Relaxed structures: Fm-3m LiCl(100) on F-43m BN(110)

5 cells of LiCl(100) on 7 of BN(110), with [011] along [001]; the film is strained by +0.5% and −0.5% in the plane and +0.2% along its normal. The learned potential PET-MAD placed the film on the substrate, for up to three pairs of terminations. DFT then relaxed up to 6 Å on each side of the interface, with the rest of the substrate held and the rest of the film rigid, and the same atoms of each slab alone.

The strained slab of Fm-3m LiCl(100) alone (40 Cl and 40 Li atoms), relaxed in r2SCAN+rVV10:
80
Lattice="0 3.6106 0 -17.8714 0 0 0 0 32" pbc="T T F"
Cl -15.07 0.687 7.053
Cl -11.496 0.687 7.053
Cl -7.922 0.687 7.053
Cl -4.348 0.687 7.053
Cl -0.773 0.687 7.053
Li -16.858 2.495 7.229
Li -13.284 2.495 7.229
Li -9.71 2.495 7.229
Li -6.136 2.495 7.229
Li -2.561 2.495 7.229
Li -15.072 0.691 9.594
Li -11.497 0.691 9.594
Li -7.923 0.691 9.594
Li -4.349 0.691 9.594
Li -0.774 0.691 9.594
Cl -16.858 2.494 9.659
Cl -13.283 2.494 9.659
Cl -9.709 2.494 9.659
Cl -6.135 2.494 9.659
Cl -2.56 2.494 9.659
Cl -15.071 0.69 12.178
Cl -11.497 0.69 12.178
Cl -7.923 0.69 12.178
Cl -4.348 0.69 12.178
Cl -0.774 0.69 12.178
Li -16.858 2.496 12.178
Li -13.284 2.496 12.178
Li -9.71 2.496 12.178
Li -6.136 2.496 12.178
Li -2.561 2.496 12.178
Li -15.071 0.69 14.726
Li -11.497 0.69 14.726
Li -7.923 0.69 14.726
Li -4.348 0.69 14.726
Li -0.774 0.69 14.726
Cl -16.858 2.496 14.726
Cl -13.284 2.496 14.726
Cl -9.71 2.496 14.726
Cl -6.136 2.496 14.726
Cl -2.561 2.496 14.726
Cl -15.071 0.69 17.273
Cl -11.497 0.69 17.273
Cl -7.923 0.69 17.273
Cl -4.348 0.69 17.273
Cl -0.774 0.69 17.273
Li -16.858 2.496 17.273
Li -13.284 2.496 17.273
Li -9.71 2.496 17.273
Li -6.136 2.496 17.273
Li -2.561 2.496 17.273
Li -15.071 0.69 19.82
Li -11.497 0.69 19.82
Li -7.923 0.69 19.82
Li -4.348 0.69 19.82
Li -0.774 0.69 19.82
Cl -16.858 2.496 19.82
Cl -13.284 2.496 19.82
Cl -9.71 2.496 19.82
Cl -6.136 2.496 19.82
Cl -2.561 2.496 19.82
Cl -15.071 0.688 22.34
Cl -11.497 0.688 22.34
Cl -7.923 0.688 22.34
Cl -4.348 0.688 22.34
Cl -0.774 0.688 22.34
Li -16.85 2.502 22.406
Li -13.275 2.502 22.406
Li -9.701 2.502 22.406
Li -6.127 2.502 22.406
Li -2.553 2.502 22.406
Li -15.068 0.693 24.771
Li -11.494 0.693 24.771
Li -7.92 0.693 24.771
Li -4.346 0.693 24.771
Li -0.771 0.693 24.771
Cl -16.855 2.493 24.947
Cl -13.281 2.493 24.947
Cl -9.707 2.493 24.947
Cl -6.133 2.493 24.947
Cl -2.558 2.493 24.947
